Relaxed structures from a DFT study of interstitial H near the interface of SiO2 on 4H-SiC(1-100)

They can include metastable forms and reference structures, such as a clean host or a free molecule. Learned potentials proposed many of the starting structures, and made any amorphous part.

A periodic cell (C80H5O69Si112, net moment 1 μB), relaxed in r2SCAN:
266
Lattice="12.3112 0 0 0 10.0772 0 -0.1149 0.7693 25.09" pbc="T T T"
Si 7.628 5.171 0.185
Si 4.534 5.283 0.171
C 7.764 7.076 0.206
C 1.496 7.187 0.239
C 4.611 7.197 0.153
H 3.04 10.035 0.173
Si 10.755 5.149 0.347
Si 1.484 5.297 0.311
C 10.747 7.041 0.37
Si 6.101 2.697 1.136
Si 3.032 2.788 1.12
C 9.158 4.547 1.126
C 6.08 4.582 1.051
Si 3.061 7.768 1.129
Si 6.167 7.778 1.054
Si 9.19 2.703 1.224
Si 12.3 2.656 1.157
C -0.006 4.542 1.173
C 3.04 4.681 1.182
Si 9.218 7.764 1.197
Si 12.286 7.766 1.182
C 3.048 9.636 1.197
C 12.239 9.644 1.191
C 6.172 9.661 1.159
C 9.197 9.659 1.177
Si 1.503 0.2 2.04
Si 4.598 0.209 2.021
C 1.533 2.093 2.029
C 4.556 2.107 2.003
Si 7.669 0.195 2.088
Si 10.728 0.192 2.094
C 7.638 2.092 2.067
C 10.748 2.087 2.071
Si 6.114 5.223 2.874
Si 9.185 5.218 2.914
Si 12.287 5.207 2.947
Si 3.05 5.256 2.946
C 3.058 7.144 2.917
C 6.152 7.123 2.853
C 9.211 7.114 2.948
C 12.289 7.108 2.942
Si 1.517 2.712 3.815
Si 4.574 2.715 3.797
Si 7.655 2.711 3.827
Si 10.745 2.709 3.833
C 1.515 4.602 3.84
C 4.589 4.606 3.804
C 7.648 4.6 3.8
C 10.731 4.597 3.815
Si 7.667 7.741 3.811
Si 10.751 7.738 3.836
Si 1.517 7.753 3.823
Si 4.606 7.758 3.782
C 1.503 9.641 3.82
C 4.598 9.647 3.803
C 7.672 9.63 3.845
C 10.739 9.627 3.852
Si 3.051 0.19 4.698
Si 6.127 0.192 4.707
Si 9.206 0.187 4.733
Si 12.283 0.19 4.721
C 3.047 2.086 4.699
C 6.115 2.086 4.691
C 9.203 2.085 4.716
C 12.285 2.087 4.71
Si 1.507 5.231 5.615
Si 4.59 5.232 5.582
Si 7.66 5.231 5.585
Si 10.738 5.23 5.596
C 1.513 7.126 5.607
C 4.599 7.129 5.572
C 7.669 7.123 5.589
C 10.748 7.121 5.609
Si 3.043 2.71 6.471
Si 6.125 2.709 6.46
Si 9.209 2.711 6.492
Si 12.277 2.712 6.484
C 3.053 4.601 6.494
C 6.121 4.597 6.465
C 9.205 4.6 6.482
C 12.269 4.601 6.497
Si -0.03 7.747 6.502
Si 3.059 7.747 6.482
Si 9.208 7.749 6.49
Si 6.134 7.75 6.473
C -0.03 9.636 6.497
C 3.047 9.636 6.479
C 6.132 9.638 6.48
C 9.213 9.637 6.504
C 4.588 2.083 7.329
C 1.497 2.085 7.359
C 7.664 2.085 7.355
C 10.75 2.093 7.397
Si 1.507 10.267 7.375
Si 4.589 10.265 7.355
Si 7.671 10.268 7.372
Si 10.751 10.271 7.397
Si 6.122 5.229 8.235
C 6.144 7.122 8.244
Si 3.054 5.228 8.282
Si 9.207 5.233 8.264
Si 12.261 5.231 8.282
C -0.038 7.124 8.289
C 3.061 7.122 8.27
C 9.21 7.126 8.268
Si 1.487 2.702 9.13
Si 4.593 2.709 9.082
Si 7.663 2.712 9.124
C 7.655 4.6 9.099
Si 4.621 7.736 9.144
C 4.596 9.62 9.123
C 7.679 9.638 9.146
Si 10.751 2.718 9.188
C 1.489 4.593 9.151
C 4.607 4.598 9.169
C 10.727 4.61 9.212
Si 1.513 7.748 9.155
Si 7.675 7.753 9.153
Si 10.73 7.753 9.186
C 1.501 9.634 9.157
C 10.755 9.642 9.177
C 3.052 2.052 9.917
C 6.109 2.075 9.962
C 9.195 2.084 10.024
Si 3.06 10.231 10.01
Si 6.128 10.268 9.997
Si 9.215 10.278 10.049
C -0.016 2.102 10.111
Si -0.024 10.275 10.087
Si 7.646 5.239 10.848
Si 1.483 5.239 10.92
C 1.517 7.13 10.935
C 4.663 7.117 10.931
C 7.68 7.137 10.939
Si 4.646 5.224 10.984
Si 10.717 5.262 11.021
C 10.71 7.155 10.996
Si 3.035 2.703 11.615
Si 6.066 2.68 11.716
C 3.033 4.591 11.748
Si 9.208 2.69 11.798
C 9.12 4.566 11.778
Si 3.109 7.701 11.779
Si -0.032 7.767 11.814
Si 6.172 7.805 11.834
C 3.073 9.572 11.795
C 6.137 9.679 11.765
C 9.219 9.698 11.841
Si -0.016 2.758 11.93
C 6.206 4.553 11.86
C -0.046 4.653 11.929
Si 9.174 7.821 11.879
C -0.021 9.63 11.886
C 4.514 2.093 12.594
C 7.602 2.119 12.635
C 1.61 2.052 12.652
C 10.733 2.092 12.719
Si 1.568 10.224 12.69
Si 4.59 10.279 12.656
Si 7.647 10.331 12.678
Si 10.759 10.296 12.793
O 8.696 4.948 13.151
O 3.279 6.93 13.235
O 12.235 7.107 13.317
Si 7.152 4.452 13.525
Si 2.987 5.337 13.456
O 6.38 7.496 13.463
O 8.971 7.565 13.513
Si 0.077 5.508 13.617
H 10.664 2.482 13.744
O 7.307 2.838 13.889
O 2.121 2.523 13.954
Si 3.765 2.775 14.129
H 4.625 9.821 14.06
O 1.559 5.249 14.198
O 1.729 9.715 14.22
O 7.606 9.722 14.193
O 4.002 4.404 14.33
Si 7.651 8.091 14.34
O 10.813 9.836 14.368
O 11.373 5.082 14.797
O 6.645 5.126 14.868
O 4.204 2.074 15.491
O 2.785 7.734 15.75
Si 1.757 8.996 15.663
O 7.642 7.811 15.934
O 0.229 8.518 15.945
Si 11.18 9.41 15.892
Si 11.326 4.673 16.361
Si 6.107 5.161 16.388
O 11.011 3.086 16.454
O 5.072 6.409 16.461
O 9.949 8.668 16.599
O 2.273 10.097 16.75
O 11.511 0.607 16.812
Si 3.982 7.523 16.838
Si 4.198 2.835 16.921
O 5.487 3.782 16.964
O 2.954 3.856 17.087
O 0.449 4.915 17.117
O 10.123 5.452 17.089
O 4.617 9.025 17.098
Si 8.5 8.35 17.242
O 7.42 5.27 17.276
Si 11.694 2.03 17.474
O 0.935 2.417 17.712
Si 3.579 10.148 17.724
Si 1.531 3.921 17.829
O 4.168 1.57 17.938
Si 8.8 5.535 18.02
O 7.773 9.641 17.961
O 3.254 7.097 18.228
H 0.428 7.23 18.207
O 8.676 7.145 18.349
O 11.031 2.151 18.936
O 8.898 4.369 19.161
O 3.173 9.593 19.193
O 1.804 4.338 19.365
Si 8.019 10.21 19.497
Si 3.332 8.016 19.565
O 9.594 9.799 19.616
O 7.891 1.793 19.781
O 4.819 7.785 20.145
Si 8.561 3.252 20.323
O 11.686 8.166 20.37
Si 11.281 2.168 20.538
O 2.094 7.609 20.495
O 7.015 9.323 20.471
Si 10.666 9.387 20.751
Si 1.207 4.345 20.867
O 0.204 3.086 21.018
O 11.536 0.65 21.052
O 9.905 2.795 21.11
O 0.387 5.739 21.059
Si 0.61 7.347 21.075
Si 6.112 8.074 21.065
O 6.936 6.681 21.233
O 7.78 4.184 21.439
O 2.442 4.153 21.935
O 9.659 8.996 21.946
Si 7.801 5.654 22.159
O 9.24 6.436 22.347
O 5.493 8.344 22.529
O 0.617 7.894 22.584
Si 9.371 7.903 23.067
O 2.937 8.968 23.113
Si 2.746 4.513 23.485
Si 1.407 8.794 23.646
Si 4.475 8.932 23.613
O 4.097 5.424 23.75
O 7.311 5.477 23.71
O 0.771 10.309 23.684
O 4.965 10.499 23.737
O 7.647 0.905 23.857
O 10.496 0.877 23.888
O 1.46 5.425 23.902
O 7.994 8.249 23.904
H 10.697 5.5 24.027
O 10.649 8.136 24.043
Si 11.986 1.043 24.563
Si 6.172 1.122 24.553
Si 9.072 1.211 24.598
O 2.862 3.266 24.562
O 5.961 2.732 24.746
O -0.09 2.662 24.765
O 9.082 2.834 24.812

A periodic cell (C80H5O69Si112, net moment 1 μB), relaxed in r2SCAN:
266
Lattice="12.3112 0 0 0 10.0772 0 -0.1149 0.7693 25.09" pbc="T T T"
Si 7.627 5.162 0.203
Si 4.53 5.271 0.177
C 7.756 7.062 0.211
C 1.49 7.182 0.231
C 4.605 7.187 0.154
H 3.035 10.033 0.17
Si 1.479 5.29 0.316
Si 10.747 5.138 0.351
C 10.743 7.032 0.369
C 6.074 4.569 1.045
Si 6.095 2.687 1.139
Si 3.027 2.779 1.129
C 9.155 4.537 1.127
Si 3.056 7.763 1.134
Si 6.163 7.769 1.062
Si 12.293 2.65 1.162
Si 9.186 2.695 1.231
C 12.3 4.534 1.167
C 3.035 4.673 1.177
Si 9.214 7.756 1.2
Si 12.281 7.76 1.184
C 3.043 9.631 1.192
C 12.235 9.637 1.189
C 6.168 9.652 1.156
C 9.194 9.651 1.176
Si 1.5 0.194 2.044
Si 4.592 0.202 2.024
C 1.526 2.087 2.032
C 4.551 2.099 2.005
Si 7.665 0.189 2.092
Si 10.724 0.185 2.1
C 7.632 2.085 2.069
C 10.742 2.079 2.074
Si 6.117 5.218 2.872
Si 9.179 5.213 2.916
Si 12.287 5.202 2.947
Si 3.046 5.251 2.946
C 3.056 7.137 2.913
C 6.151 7.116 2.851
C 9.211 7.107 2.945
C 12.289 7.102 2.936
Si 1.511 2.709 3.825
Si 4.57 2.71 3.803
Si 7.649 2.708 3.837
Si 10.74 2.705 3.84
C 1.513 4.597 3.836
C 4.588 4.601 3.802
C 7.645 4.594 3.799
C 10.73 4.592 3.815
Si 1.516 7.747 3.822
Si 7.667 7.735 3.81
Si 10.752 7.733 3.835
Si 4.605 7.754 3.782
C 1.501 9.635 3.819
C 4.596 9.64 3.801
C 7.669 9.623 3.844
C 10.737 9.62 3.852
Si 3.049 0.186 4.699
Si 6.123 0.188 4.708
Si 9.204 0.184 4.734
Si 12.28 0.186 4.723
C 3.042 2.081 4.701
C 6.108 2.08 4.693
C 9.198 2.079 4.719
C 12.278 2.083 4.712
Si 1.508 5.221 5.615
Si 4.59 5.228 5.585
Si 7.661 5.221 5.585
Si 10.74 5.226 5.6
C 1.515 7.119 5.603
C 4.602 7.123 5.567
C 7.672 7.116 5.585
C 10.751 7.116 5.605
Si 3.037 2.709 6.473
Si 6.123 2.707 6.461
Si 9.203 2.708 6.493
Si 12.276 2.71 6.486
C 3.055 4.597 6.495
C 6.122 4.592 6.466
C 9.206 4.596 6.483
C 12.271 4.597 6.499
Si -0.027 7.745 6.498
Si 3.062 7.744 6.477
Si 6.138 7.747 6.469
Si 9.211 7.746 6.487
C -0.029 9.632 6.497
C 3.049 9.632 6.478
C 6.132 9.633 6.479
C 9.213 9.633 6.503
C 4.585 2.08 7.334
C 1.493 2.081 7.365
C 7.659 2.08 7.36
C 10.746 2.09 7.401
Si 1.508 10.263 7.373
Si 4.59 10.261 7.353
Si 7.671 10.263 7.37
Si 10.751 10.268 7.393
Si 6.123 5.228 8.232
C 6.149 7.118 8.242
Si 3.062 5.227 8.276
Si 9.216 5.232 8.259
Si 12.264 5.23 8.278
C -0.032 7.12 8.286
C 3.067 7.12 8.266
C 9.217 7.123 8.266
Si 1.488 2.701 9.13
Si 4.592 2.708 9.087
Si 7.662 2.709 9.125
C 7.659 4.598 9.102
Si 1.519 7.747 9.145
Si 4.625 7.736 9.133
Si 7.68 7.752 9.142
C 4.601 9.619 9.126
C 7.683 9.635 9.148
Si 10.751 2.717 9.189
C 1.495 4.592 9.153
C 4.612 4.595 9.172
C 10.732 4.607 9.215
Si 10.738 7.753 9.174
C 1.506 9.632 9.158
C 10.76 9.641 9.177
C 3.05 2.05 9.921
C 6.109 2.073 9.969
C 9.194 2.083 10.029
Si 3.063 10.232 10.009
Si 6.134 10.267 9.997
Si 9.217 10.278 10.044
C -0.015 2.103 10.116
Si -0.018 10.277 10.08
Si 7.654 5.238 10.845
Si 1.492 5.239 10.913
C 1.526 7.13 10.932
C 4.667 7.114 10.927
C 7.687 7.136 10.937
Si 4.652 5.218 10.979
Si 10.724 5.258 11.015
C 10.722 7.152 10.992
Si 3.042 2.705 11.612
Si 6.067 2.681 11.714
Si 9.211 2.69 11.794
C 3.039 4.592 11.754
C 9.128 4.566 11.782
Si 3.116 7.701 11.773
Si -0.021 7.769 11.803
Si 6.173 7.801 11.815
C 3.08 9.571 11.802
C 6.142 9.673 11.774
C 9.226 9.693 11.842
Si -0.011 2.759 11.926
C 6.214 4.556 11.873
C -0.038 4.655 11.932
Si 9.187 7.816 11.861
C -0.014 9.631 11.885
C 4.519 2.092 12.601
C 7.605 2.117 12.641
C 1.616 2.057 12.655
C 10.737 2.09 12.721
Si 1.571 10.234 12.676
Si 4.596 10.278 12.656
Si 7.652 10.331 12.668
Si 10.766 10.296 12.771
O 8.712 4.939 13.165
O 3.285 6.932 13.237
O -0.06 7.116 13.317
Si 7.167 4.445 13.523
Si 2.996 5.34 13.451
O 6.38 7.476 13.459
O 8.987 7.553 13.509
Si 0.098 5.517 13.599
H 10.664 2.476 13.747
O 7.313 2.835 13.902
O 2.13 2.524 13.966
Si 3.774 2.782 14.123
H 4.633 9.829 14.068
O 1.57 5.251 14.211
O 1.705 9.748 14.226
O 7.619 9.71 14.198
O 4.015 4.414 14.341
Si 7.656 8.081 14.29
O 10.814 9.833 14.364
O 11.391 5.113 14.803
O 6.716 5.115 14.908
O 4.226 2.102 15.501
O 2.793 7.766 15.726
Si 1.767 9.024 15.652
O 7.659 7.805 15.918
Si 11.219 9.436 15.867
O 0.245 8.528 15.977
Si 11.362 4.685 16.346
Si 6.088 5.188 16.379
O 5.061 6.432 16.428
O 11.02 3.109 16.466
O 9.979 8.701 16.623
O 11.527 0.63 16.797
Si 3.975 7.549 16.816
O 2.285 10.116 16.753
Si 4.215 2.856 16.926
O 5.513 3.809 16.999
O 2.971 3.877 17.105
O 10.112 5.446 17.077
Si 8.49 8.464 17.129
O 4.63 9.039 17.1
O 0.449 4.948 17.152
O 7.364 5.443 17.344
Si 11.71 2.045 17.473
O 0.94 2.447 17.732
Si 3.591 10.166 17.724
Si 1.548 3.949 17.846
O 4.186 1.586 17.945
Si 8.797 5.404 17.981
O 7.75 9.645 17.953
O 3.236 7.112 18.196
O 8.768 7.159 18.371
O 11.017 2.127 18.926
H 9.447 7.496 18.986
O 8.879 4.275 19.119
O 3.182 9.599 19.192
O 1.819 4.361 19.38
Si 3.303 8.014 19.545
Si 8.002 10.164 19.525
O 9.566 9.655 19.595
O 7.911 1.734 19.818
O 4.779 7.749 20.142
Si 8.562 3.202 20.357
O 2.034 7.603 20.428
O 11.626 8.098 20.35
O 6.989 9.261 20.446
Si 11.298 2.151 20.525
Si 10.661 9.355 20.772
Si 1.22 4.335 20.883
O 0.223 3.06 20.99
O 11.528 10.697 21.009
O 9.926 2.78 21.11
O 0.37 5.716 21.071
Si 0.588 7.323 21.082
Si 6.066 8.025 21.074
O 6.908 6.638 21.202
O 7.793 4.175 21.421
O 2.445 4.142 21.945
O 9.642 9.008 21.958
Si 7.791 5.647 22.166
O 9.222 6.457 22.285
O 5.472 8.31 22.529
O 0.602 7.924 22.559
Si 9.354 7.898 23.078
O 2.932 8.956 23.1
Si 2.747 4.509 23.502
Si 4.465 8.919 23.627
O 4.098 5.42 23.744
O 7.324 5.468 23.706
Si 1.404 8.796 23.652
O 0.761 10.308 23.673
O 4.977 10.479 23.72
O 7.649 0.897 23.849
O 10.492 0.873 23.88
O 1.459 5.429 23.893
O 7.973 8.229 23.891
H 10.675 5.508 24.021
O 10.64 8.12 24.034
Si 11.98 1.039 24.571
Si 6.172 1.109 24.557
Si 9.069 1.204 24.606
O 2.855 3.257 24.564
O 5.958 2.719 24.742
O -0.095 2.657 24.763
O 9.076 2.827 24.813

A periodic cell (C80H5O69Si112, charge -1), relaxed in r2SCAN:
266
Lattice="12.3112 0 0 0 10.0772 0 -0.1149 0.7693 25.09" pbc="T T T"
Si 7.618 5.172 0.191
Si 4.523 5.285 0.171
C 7.758 7.075 0.217
C 1.487 7.19 0.243
C 4.601 7.199 0.162
H 3.035 10.035 0.176
Si 1.475 5.302 0.32
Si 10.749 5.148 0.36
C 10.741 7.038 0.387
Si 6.094 2.7 1.139
Si 3.024 2.792 1.12
C 9.15 4.547 1.134
C 6.069 4.584 1.058
Si 3.054 7.77 1.132
Si 6.161 7.779 1.058
Si 9.183 2.703 1.227
Si 12.294 2.658 1.162
C 12.3 4.543 1.185
C 3.032 4.685 1.188
Si 9.211 7.765 1.206
Si 12.28 7.768 1.19
C 3.042 9.639 1.2
C 12.234 9.647 1.197
C 6.166 9.663 1.163
C 9.191 9.66 1.182
Si 1.498 0.203 2.043
Si 4.592 0.212 2.023
C 1.528 2.096 2.033
C 4.549 2.111 2.005
Si 7.663 0.198 2.091
Si 10.722 0.194 2.097
C 7.631 2.094 2.07
C 10.742 2.089 2.075
Si 6.109 5.227 2.878
Si 9.18 5.221 2.919
Si 3.046 5.261 2.95
C 3.054 7.149 2.922
C 6.149 7.126 2.858
Si 12.283 5.211 2.954
C 9.209 7.118 2.957
C 12.288 7.112 2.95
Si 1.514 2.717 3.818
Si 4.571 2.721 3.799
Si 7.651 2.716 3.83
Si 10.742 2.714 3.836
C 1.512 4.607 3.845
C 4.585 4.611 3.808
C 7.644 4.604 3.804
C 10.728 4.602 3.82
Si 7.664 7.746 3.816
Si 10.749 7.743 3.842
Si 1.516 7.758 3.83
Si 4.604 7.763 3.787
C 1.502 9.646 3.824
C 7.669 9.634 3.848
C 4.597 9.652 3.805
C 10.736 9.632 3.855
Si 3.05 0.196 4.701
Si 6.125 0.198 4.711
Si 9.204 0.193 4.736
Si 12.281 0.196 4.724
C 3.045 2.092 4.701
C 6.112 2.092 4.692
C 9.2 2.091 4.718
C 12.282 2.094 4.711
Si 1.507 5.239 5.62
Si 4.589 5.239 5.586
Si 7.659 5.238 5.589
Si 10.737 5.237 5.6
C 1.515 7.133 5.613
C 4.6 7.136 5.575
C 7.668 7.13 5.593
C 10.748 7.128 5.614
Si 3.044 2.718 6.474
Si 6.124 2.717 6.462
Si 9.208 2.719 6.493
Si 12.277 2.72 6.486
C 3.053 4.609 6.497
C 6.12 4.605 6.466
C 9.204 4.608 6.482
C 12.269 4.609 6.5
Si -0.029 7.756 6.508
Si 3.063 7.755 6.49
Si 6.135 7.758 6.48
Si 9.208 7.756 6.496
C -0.028 9.644 6.497
C 3.052 9.643 6.479
C 6.134 9.645 6.482
C 9.213 9.645 6.504
C 4.588 2.091 7.33
C 1.499 2.094 7.357
C 7.663 2.093 7.353
C 10.75 2.102 7.394
Si 1.512 10.276 7.374
Si 4.593 10.272 7.361
Si 7.673 10.277 7.378
Si 10.752 10.28 7.398
Si 6.122 5.239 8.238
C 6.148 7.131 8.249
Si 3.056 5.237 8.287
Si 9.209 5.244 8.265
Si 12.263 5.241 8.287
C -0.034 7.134 8.29
C 3.069 7.132 8.276
C 9.213 7.136 8.27
Si 1.491 2.714 9.13
Si 4.595 2.719 9.086
Si 7.663 2.723 9.125
C 7.657 4.611 9.094
C 1.513 9.644 9.147
C 4.605 9.63 9.126
C 7.686 9.648 9.148
Si 10.752 2.729 9.187
C 1.491 4.604 9.152
C 4.607 4.609 9.168
C 10.728 4.621 9.211
Si 4.631 7.746 9.16
Si 1.519 7.758 9.159
Si 7.679 7.764 9.165
Si 10.733 7.765 9.19
C 10.761 9.655 9.173
C 3.054 2.062 9.917
C 6.111 2.081 9.959
C 9.196 2.098 10.017
Si 3.069 10.241 10.012
Si 6.137 10.275 10.009
C -0.01 2.114 10.101
Si -0.01 10.285 10.074
Si 9.222 10.29 10.056
Si 7.646 5.258 10.842
Si 1.484 5.253 10.926
C 1.525 7.142 10.936
C 4.68 7.13 10.948
C 7.688 7.153 10.944
Si 4.649 5.236 10.988
Si 10.717 5.278 11.023
C 10.715 7.169 10.992
Si 3.037 2.712 11.62
Si 6.069 2.684 11.716
C 3.032 4.602 11.75
Si 9.205 2.711 11.79
C 6.206 4.556 11.833
C 9.115 4.586 11.772
Si 3.12 7.712 11.782
Si -0.029 7.779 11.812
C 3.088 9.584 11.788
C 6.153 9.696 11.776
C 9.237 9.715 11.842
Si -0.011 2.777 11.921
C -0.047 4.67 11.93
Si 6.201 7.822 11.882
Si 9.183 7.836 11.9
C 0.003 9.641 11.853
C 4.514 2.106 12.598
C 7.609 2.131 12.632
C 1.608 2.056 12.651
C 10.735 2.125 12.68
Si 1.58 10.226 12.69
Si 4.603 10.29 12.661
Si 7.669 10.339 12.706
Si 10.799 10.336 12.756
O 8.679 4.972 13.141
O 3.274 6.937 13.235
O 12.222 7.12 13.314
Si 7.131 4.472 13.499
Si 2.972 5.347 13.462
O 6.442 7.545 13.495
O 9.004 7.584 13.516
Si 0.055 5.521 13.633
H 10.673 2.481 13.718
O 7.304 2.864 13.877
O 2.113 2.523 13.954
Si 3.756 2.78 14.141
H 4.632 9.83 14.063
O 1.542 5.267 14.197
O 1.785 9.69 14.203
O 7.657 9.747 14.216
O 3.96 4.406 14.344
O 11.05 9.992 14.313
Si 7.726 8.113 14.452
O 11.362 5.081 14.817
O 6.469 5.15 14.756
O 4.206 2.076 15.495
Si 1.809 8.986 15.662
O 2.855 7.732 15.752
Si 11.195 9.394 15.822
O 7.645 7.789 16.015
O 0.278 8.54 15.951
O 9.846 8.599 16.056
Si 6.152 5.131 16.339
O 11.011 3.049 16.436
Si 11.33 4.644 16.386
O 5.147 6.392 16.556
O 2.333 10.097 16.734
O 11.394 0.526 16.888
Si 4.214 2.827 16.934
O 7.612 4.964 16.945
Si 4.043 7.514 16.862
O 5.477 3.795 16.969
O 2.951 3.814 17.126
O 0.472 4.868 17.105
O 4.664 9.015 17.128
O 10.196 5.425 17.201
Si 8.757 8.321 17.369
Si 11.661 1.976 17.47
O 0.921 2.343 17.661
Si 3.624 10.141 17.727
Si 1.51 3.847 17.829
O 4.213 1.559 17.945
Si 8.753 5.421 17.963
O 7.812 9.628 17.989
O 3.254 7.105 18.229
H 9.947 8.515 18.247
O 8.376 6.934 18.325
O 11.059 2.191 18.95
O 8.789 4.28 19.135
O 3.192 9.602 19.197
O 1.735 4.252 19.379
Si 7.944 10.238 19.492
Si 3.314 8.021 19.564
O 7.708 1.814 19.794
O 9.52 10.068 19.82
O 4.769 7.755 20.201
Si 8.461 3.212 20.318
O 11.656 8.217 20.363
O 2.042 7.642 20.459
O 6.96 9.322 20.485
Si 11.227 2.173 20.558
Si 10.641 9.444 20.775
Si 1.141 4.348 20.876
O 0.361 5.77 21.036
O 11.568 0.673 21.094
O 9.811 2.736 21.096
O 0.099 3.137 21.098
Si 0.569 7.381 21.055
Si 6.09 8.068 21.072
O 6.914 6.679 21.263
O 7.736 4.173 21.46
O 2.393 4.163 21.939
O 9.676 8.961 21.972
Si 7.777 5.64 22.165
O 9.225 6.406 22.378
O 0.604 7.901 22.58
O 5.493 8.339 22.555
Si 9.371 7.876 23.079
O 2.928 8.965 23.12
Si 2.719 4.519 23.48
Si 1.395 8.793 23.642
Si 4.467 8.932 23.617
O 7.288 5.472 23.726
O 0.771 10.312 23.696
O 4.949 10.503 23.749
O 4.073 5.428 23.752
O 7.638 0.904 23.864
O 10.491 0.872 23.897
O 1.438 5.431 23.913
O 8.001 8.248 23.923
H 10.696 5.496 24.043
O 10.65 8.116 24.06
Si 11.98 1.044 24.565
Si 6.163 1.123 24.555
Si 9.064 1.209 24.6
O 2.846 3.273 24.563
O -0.097 2.664 24.772
O 5.953 2.734 24.75
O 9.076 2.831 24.817
